Relaxed surfaces of IrSb (P63/mmc)

Miller indices refer to the conventional cell with roughly a = 4.1 Å, c = 5.6 Å. A slab's termination, or an adsorbate's site, needn't be the most stable one. Unless it was free, the lattice is the bulk crystal's, which may come from another functional.

A (10-10) slab with H2O added as an adsorbate (H2Ir12OSb12), relaxed in r2SCAN with the first 14 atoms held:
27
Lattice="4.0287 5.5609 0 -4.0287 5.5609 0 0 0 23.624" pbc="T T F"
Sb 0 4.171 6
Sb 0 9.732 6
Ir -2.014 2.794 7.222
Ir 2.014 2.794 7.222
Ir -2.014 5.547 7.222
Ir 2.014 5.547 7.222
Sb 0 1.39 8.197
Sb 0 6.951 8.197
Sb -2.014 4.171 9.425
Sb 2.014 4.171 9.425
Ir 0 0 10.562
Ir 0 2.78 10.562
Ir 0 5.561 10.562
Ir 0 8.341 10.562
Sb 2.014 6.949 11.692
Sb -2.014 6.956 11.691
Sb 0.001 4.167 12.926
Sb -0.004 9.729 12.933
Ir -2.013 5.576 13.893
Ir 2.009 5.581 13.897
Ir -2.019 8.318 13.898
Ir 2.015 8.322 13.896
Sb 0 1.384 15.132
Sb -0.002 6.948 15.13
H -1.728 4.191 16.287
O -1.464 4.069 17.212
H -2.296 4.035 17.692

A (10-10) slab with NH3 added as an adsorbate (H3Ir12NSb12), relaxed in r2SCAN with the first 14 atoms held:
28
Lattice="4.0287 5.5609 0 -4.0287 5.5609 0 0 0 23.624" pbc="T T F"
Sb 0 4.171 6
Sb 0 9.732 6
Ir -2.014 2.794 7.222
Ir 2.014 2.794 7.222
Ir -2.014 5.547 7.222
Ir 2.014 5.547 7.222
Sb 0 1.39 8.197
Sb 0 6.951 8.197
Sb -2.014 4.171 9.425
Sb 2.014 4.171 9.425
Ir 0 0 10.562
Ir 0 2.78 10.562
Ir 0 5.561 10.562
Ir 0 8.341 10.562
Sb -2.014 6.984 11.65
Sb 2.014 6.988 11.801
Sb 0.008 4.063 12.921
Sb -0.008 9.624 12.921
Ir -2.014 5.508 13.75
Ir 2.014 5.478 13.941
Ir -2.014 8.251 13.936
Ir 2.014 8.273 14.104
Sb 0.067 1.183 15.128
Sb -0.067 6.744 15.128
N -2.014 3.483 16.238
H -2.833 4.065 16.392
H -1.196 4.065 16.392
H 2.014 8.294 16.924

A (10-10) slab with NH3 added as an adsorbate (H3Ir12NSb12), relaxed in r2SCAN with the first 14 atoms held:
28
Lattice="4.0287 5.5609 0 -4.0287 5.5609 0 0 0 23.624" pbc="T T F"
Sb 0 4.171 6
Sb 0 9.732 6
Ir -2.014 2.794 7.222
Ir 2.014 2.794 7.222
Ir -2.014 5.547 7.222
Ir 2.014 5.547 7.222
Sb 0 1.39 8.197
Sb 0 6.951 8.197
Sb -2.014 4.171 9.425
Sb 2.014 4.171 9.425
Ir 0 0 10.562
Ir 0 2.78 10.562
Ir 0 5.561 10.562
Ir 0 8.341 10.562
Sb -2.013 6.952 11.694
Sb 2.013 6.951 11.694
Sb 0 4.165 12.914
Sb -0.001 9.743 12.942
Ir -2.004 2.766 13.896
Ir 2.004 2.765 13.899
Ir -1.99 5.579 13.899
Ir 1.989 5.58 13.9
Sb 0 1.364 15.125
Sb 0 6.988 15.124
H -0.913 4.183 16.851
H 0.709 4.2 16.854
N -0.098 3.769 17.292
H -0.102 4.054 18.265
